Relaxed structures from a DFT study of these cases, among others:
- the reaction 1/2 N2(g) → N(surface) on initially bare Al(111), after adsorbing 1.2 N per nm²
- the reaction N(g) → N(surface) on initially bare Al(111), after adsorbing 1.2 N per nm²
- the reaction NH3(g) → N(surface) + 3/2 H2(g) on initially bare Al(111), after adsorbing 1.2 N per nm²
- the removal of one surface atom as Al(g) on initially bare Al(111), after adsorbing 1.2 N per nm²
- the removal of one surface atom as Al(g) on bare Al(111)
- the reaction 1/2 N2(g) → N(surface) on initially bare Al(111), after adsorbing 3.6 N per nm²
- the reaction N(g) → N(surface) on initially bare Al(111), after adsorbing 3.6 N per nm²
- the reaction NH3(g) → N(surface) + 3/2 H2(g) on initially bare Al(111), after adsorbing 3.6 N per nm²

They can include metastable forms and reference structures, such as a clean host or a free molecule. Learned potentials proposed many of the starting structures, and made any amorphous part.

A coverage's candidates (Al60N), relaxed in r2SCAN+rVV10 with the first 24 atoms held:
61
Lattice="9.7696 0 0 -4.8848 8.4608 0 0 0 29" pbc="T T F"
Al 3.256 0 2
Al 8.141 0 2
Al 0.814 1.41 2
Al 5.699 1.41 2
Al -1.628 2.82 2
Al 3.256 2.82 2
Al 0.814 4.23 2
Al 5.699 4.23 2
Al -1.628 5.641 2
Al 3.256 5.641 2
Al -4.071 7.051 2
Al 0.814 7.051 2
Al 1.628 0 4.303
Al 6.513 0 4.303
Al -0.814 1.41 4.303
Al 4.071 1.41 4.303
Al 1.628 2.82 4.303
Al 6.513 2.82 4.303
Al -0.814 4.23 4.303
Al 4.071 4.23 4.303
Al -3.256 5.641 4.303
Al 1.628 5.641 4.303
Al -0.814 7.051 4.303
Al 4.071 7.051 4.303
Al 2.446 1.416 6.621
Al 7.33 1.409 6.616
Al -0.001 2.813 6.616
Al 4.864 2.817 6.628
Al -2.442 4.229 6.609
Al 2.451 4.211 6.628
Al -0.002 5.642 6.616
Al 4.886 5.643 6.608
Al -2.455 7.045 6.604
Al 2.441 7.051 6.609
Al 4.886 8.447 6.604
Al -0.006 8.456 6.616
Al 0.804 1.396 8.925
Al 5.699 1.398 8.927
Al -1.621 2.812 8.929
Al 0.803 4.224 8.927
Al 5.712 4.239 8.921
Al -1.632 5.633 8.934
Al 3.258 5.656 8.921
Al 5.694 7.041 8.927
Al 0.803 7.053 8.929
Al -1.636 8.445 8.925
Al 3.252 8.454 8.934
Al 3.258 2.823 9.139
N 3.268 2.841 11.197
Al 6.527 0.022 11.295
Al 4.145 1.208 11.266
Al 8.944 1.363 11.297
Al 1.416 2.783 11.266
Al 6.637 2.826 11.258
Al -0.802 4.253 11.295
Al 4.191 4.437 11.266
Al -3.219 5.624 11.303
Al 1.571 5.751 11.257
Al -0.849 7.018 11.297
Al 4.038 7.074 11.303
Al -3.316 8.358 11.268

A coverage's candidates (Al60N3), relaxed in r2SCAN+rVV10 with the first 24 atoms held:
63
Lattice="9.7696 0 0 -4.8848 8.4608 0 0 0 29" pbc="T T F"
Al 3.256 0 2
Al 8.141 0 2
Al 0.814 1.41 2
Al 5.699 1.41 2
Al -1.628 2.82 2
Al 3.256 2.82 2
Al 0.814 4.23 2
Al 5.699 4.23 2
Al -1.628 5.641 2
Al 3.256 5.641 2
Al -4.071 7.051 2
Al 0.814 7.051 2
Al 1.628 0 4.303
Al 6.513 0 4.303
Al -0.814 1.41 4.303
Al 4.071 1.41 4.303
Al 1.628 2.82 4.303
Al 6.513 2.82 4.303
Al -0.814 4.23 4.303
Al 4.071 4.23 4.303
Al -3.256 5.641 4.303
Al 1.628 5.641 4.303
Al -0.814 7.051 4.303
Al 4.071 7.051 4.303
Al 4.886 0.002 6.61
Al 2.433 1.413 6.608
Al 7.327 1.395 6.603
Al -0.012 2.825 6.617
Al 4.872 2.813 6.603
Al -2.436 4.243 6.601
Al 2.426 4.224 6.606
Al 4.895 5.633 6.617
Al -0.007 5.658 6.604
Al 2.45 7.045 6.608
Al -2.424 7.054 6.605
Al 4.887 8.444 6.606
Al 3.257 0.036 8.9
Al 0.782 1.384 8.9
Al 5.7 1.412 8.927
Al 3.227 2.819 8.942
Al 8.13 2.823 8.933
Al 5.707 4.221 8.932
Al 0.775 4.253 8.902
Al 3.25 5.6 8.9
Al -1.611 5.671 8.934
Al -4.032 7.029 8.903
Al 0.844 7.069 8.9
Al 3.27 8.434 8.942
Al 1.476 2.82 11.196
Al 4.146 6.919 11.197
Al -0.741 7.179 11.201
Al 8.987 1.323 11.342
Al 3.979 1.414 11.339
Al 3.98 4.214 11.342
Al -0.776 4.327 11.34
Al 1.625 5.643 11.254
Al -3.192 5.722 11.34
Al 1.677 8.383 11.339
Al -3.254 8.459 11.254
N 7.402 1.267 12.234
N 4.723 2.813 12.235
N -2.364 4.366 12.229
Al 6.511 2.817 12.377

A coverage's candidates (Al60N4), relaxed in r2SCAN+rVV10 with the first 24 atoms held:
64
Lattice="9.7696 0 0 -4.8848 8.4608 0 0 0 29" pbc="T T F"
Al 3.256 0 2
Al 8.141 0 2
Al 0.814 1.41 2
Al 5.699 1.41 2
Al -1.628 2.82 2
Al 3.256 2.82 2
Al 0.814 4.23 2
Al 5.699 4.23 2
Al -1.628 5.641 2
Al 3.256 5.641 2
Al -4.071 7.051 2
Al 0.814 7.051 2
Al 1.628 0 4.303
Al 6.513 0 4.303
Al -0.814 1.41 4.303
Al 4.071 1.41 4.303
Al 1.628 2.82 4.303
Al 6.513 2.82 4.303
Al -0.814 4.23 4.303
Al 4.071 4.23 4.303
Al -3.256 5.641 4.303
Al 1.628 5.641 4.303
Al -0.814 7.051 4.303
Al 4.071 7.051 4.303
Al 0.013 0.015 6.592
Al 4.891 0.006 6.624
Al 2.426 1.406 6.631
Al 7.288 1.408 6.573
Al 0.017 2.805 6.591
Al 4.891 2.806 6.62
Al 2.45 4.221 6.609
Al -2.444 4.264 6.592
Al 0.001 5.641 6.613
Al 4.884 5.636 6.616
Al 2.435 7.012 6.591
Al -2.433 7.053 6.61
Al -1.635 2.859 8.807
Al 3.243 8.418 8.811
Al 3.273 2.812 8.918
Al 0.816 4.208 8.916
Al 5.71 4.248 8.946
Al 3.259 5.615 8.921
Al -1.617 5.66 8.924
Al -4.068 7.066 8.919
Al -1.611 8.454 8.921
Al 0.824 7.028 8.953
Al 5.756 1.404 9.111
Al 0.714 1.409 9.184
N 5.828 1.414 11.065
N 0.781 1.413 11.194
Al 1.881 2.902 11.266
Al -0.803 4.364 11.271
Al 1.588 5.479 11.254
Al -3.301 5.8 11.257
Al 4.062 6.915 11.271
Al -3.014 8.375 11.265
Al 4.031 1.392 11.376
Al 6.496 3.091 11.444
Al 4.115 4.312 11.362
Al -0.762 6.962 11.379
Al 1.601 8.195 11.464
Al 8.904 1.412 11.959
N -1.611 3.011 12.157
N 3.272 8.276 12.163

A coverage's candidates (Al60N6), relaxed in r2SCAN+rVV10 with the first 24 atoms held:
66
Lattice="9.7696 0 0 -4.8848 8.4608 0 0 0 29" pbc="T T F"
Al 3.256 0 2
Al 8.141 0 2
Al 0.814 1.41 2
Al 5.699 1.41 2
Al -1.628 2.82 2
Al 3.256 2.82 2
Al 0.814 4.23 2
Al 5.699 4.23 2
Al -1.628 5.641 2
Al 3.256 5.641 2
Al -4.071 7.051 2
Al 0.814 7.051 2
Al 1.628 0 4.303
Al 6.513 0 4.303
Al -0.814 1.41 4.303
Al 4.071 1.41 4.303
Al 1.628 2.82 4.303
Al 6.513 2.82 4.303
Al -0.814 4.23 4.303
Al 4.071 4.23 4.303
Al -3.256 5.641 4.303
Al 1.628 5.641 4.303
Al -0.814 7.051 4.303
Al 4.071 7.051 4.303
Al 7.316 4.229 6.535
Al -0.009 0.019 6.584
Al 4.881 0.003 6.649
Al 2.443 1.41 6.629
Al 7.298 1.386 6.606
Al 0.006 2.815 6.576
Al 4.876 2.785 6.599
Al 2.45 4.241 6.619
Al 4.849 5.638 6.58
Al -0.015 5.657 6.591
Al 2.428 7.038 6.614
Al -2.439 7.058 6.592
Al 8.119 2.833 8.836
Al 0.778 4.246 8.847
Al 5.718 4.191 8.825
Al -4.062 7.076 8.826
Al 8.114 0 8.899
Al 0.797 1.443 8.926
Al -1.663 5.627 8.902
Al 3.276 2.788 8.964
Al 3.283 5.655 9.039
Al 0.764 7.026 8.969
Al -1.669 8.432 9.002
Al 5.711 1.41 9.062
N 3.368 5.642 10.964
Al 8.819 1.479 11.13
Al 1.571 0.128 11.306
Al 4.009 1.276 11.35
Al 1.743 2.716 11.288
Al 4.266 4.062 11.27
Al 1.573 5.674 11.312
Al -0.853 7.036 11.347
Al 4.029 7.29 11.414
Al 1.452 8.438 11.396
Al 6.455 2.589 12.229
N 1.088 4.16 12.159
N -4.136 7.27 12.235
N 8.24 2.603 12.418
N 5.599 4.149 12.471
Al -0.671 4.17 12.473
Al -3.29 5.716 12.503
N -1.498 5.761 12.469

A coverage's candidates (Al60N9), relaxed in r2SCAN+rVV10 with the first 24 atoms held:
69
Lattice="9.7696 0 0 -4.8848 8.4608 0 0 0 29" pbc="T T F"
Al 3.256 0 2
Al 8.141 0 2
Al 0.814 1.41 2
Al 5.699 1.41 2
Al -1.628 2.82 2
Al 3.256 2.82 2
Al 0.814 4.23 2
Al 5.699 4.23 2
Al -1.628 5.641 2
Al 3.256 5.641 2
Al -4.071 7.051 2
Al 0.814 7.051 2
Al 1.628 0 4.303
Al 6.513 0 4.303
Al -0.814 1.41 4.303
Al 4.071 1.41 4.303
Al 1.628 2.82 4.303
Al 6.513 2.82 4.303
Al -0.814 4.23 4.303
Al 4.071 4.23 4.303
Al -3.256 5.641 4.303
Al 1.628 5.641 4.303
Al -0.814 7.051 4.303
Al 4.071 7.051 4.303
Al 4.893 0.004 6.592
Al 2.439 1.402 6.566
Al 7.349 1.414 6.606
Al -0.029 2.802 6.591
Al 4.88 2.846 6.592
Al 2.429 4.233 6.592
Al 4.875 5.611 6.608
Al -0.02 5.654 6.612
Al -2.422 7.032 6.592
Al 2.443 7.049 6.632
Al 4.881 8.446 6.59
Al 7.325 4.224 6.676
Al 5.727 1.384 8.838
Al 0.814 4.257 8.841
Al 5.663 7.029 8.838
Al 3.278 0.054 8.884
Al 0.849 1.349 8.884
Al 3.185 2.811 8.888
Al -1.569 2.787 9.041
Al 5.64 4.185 9.039
Al 3.221 5.625 8.977
Al -1.649 5.701 9.038
Al 0.823 7.082 8.976
Al 3.285 8.428 8.975
N -1.507 2.776 11.012
N 5.599 4.133 11.011
N -1.659 5.761 11.007
Al -0.48 1.296 11.342
Al 6.496 2.603 11.335
Al 3.804 3.984 11.344
Al -0.628 4.317 11.333
Al 6.335 5.75 11.327
Al -0.885 7.387 11.346
Al 1.708 5.738 11.378
Al 3.939 7.063 11.362
Al 1.673 8.326 11.373
N 5.948 1.26 12.36
N 0.807 4.511 12.364
N 5.447 6.895 12.356
N 0.635 1.435 12.758
Al 4.213 1.369 12.791
N 3.371 2.948 12.761
Al 1.581 2.954 12.793
Al -3.361 8.342 12.789
N -1.572 8.283 12.758

A coverage's candidates (Al60N12), relaxed in r2SCAN+rVV10 with the first 24 atoms held:
72
Lattice="9.7696 0 0 -4.8848 8.4608 0 0 0 29" pbc="T T F"
Al 3.256 0 2
Al 8.141 0 2
Al 0.814 1.41 2
Al 5.699 1.41 2
Al -1.628 2.82 2
Al 3.256 2.82 2
Al 0.814 4.23 2
Al 5.699 4.23 2
Al -1.628 5.641 2
Al 3.256 5.641 2
Al -4.071 7.051 2
Al 0.814 7.051 2
Al 1.628 0 4.303
Al 6.513 0 4.303
Al -0.814 1.41 4.303
Al 4.071 1.41 4.303
Al 1.628 2.82 4.303
Al 6.513 2.82 4.303
Al -0.814 4.23 4.303
Al 4.071 4.23 4.303
Al -3.256 5.641 4.303
Al 1.628 5.641 4.303
Al -0.814 7.051 4.303
Al 4.071 7.051 4.303
Al 2.436 1.409 6.551
Al 7.354 1.39 6.637
Al 4.895 2.838 6.601
Al -0.002 2.851 6.64
Al 2.412 4.243 6.637
Al 7.295 4.205 6.642
Al 0.014 5.609 6.608
Al 4.879 5.6 6.642
Al -2.448 7.04 6.553
Al 2.47 7.064 6.64
Al 0.002 8.455 6.551
Al 4.851 8.456 6.608
Al -1.633 8.452 8.817
Al 0.839 1.351 8.863
Al 5.637 1.4 8.859
Al 3.279 2.761 8.859
Al -1.608 5.682 8.858
Al 0.751 7.042 8.863
Al -4.045 7.089 8.858
Al 8.137 2.81 8.979
Al 3.25 5.631 8.979
Al 0.863 4.13 9.166
Al 5.745 4.31 9.16
Al 3.145 8.453 9.167
N 8.136 2.812 10.893
N 3.253 5.631 10.893
N 5.717 4.261 11.148
N 0.834 4.18 11.153
N 3.203 8.452 11.153
Al -0.556 1.423 11.301
Al 6.395 2.572 11.3
Al 3.915 4.004 11.3
Al -0.968 4.438 11.301
Al 1.511 5.871 11.301
Al 4.328 7.021 11.3
Al 1.555 2.93 12.284
Al 6.439 5.512 12.278
Al 1.761 8.451 12.285
N 0.593 1.501 12.671
N 5.888 1.538 12.669
N 3.273 3.047 12.669
N -1.613 5.396 12.667
N 1.004 6.905 12.671
N 5.48 6.941 12.667
Al 4.133 1.518 13.032
Al -0.751 6.925 13.032
Al -3.397 8.452 13.032
N -1.633 8.452 13.399
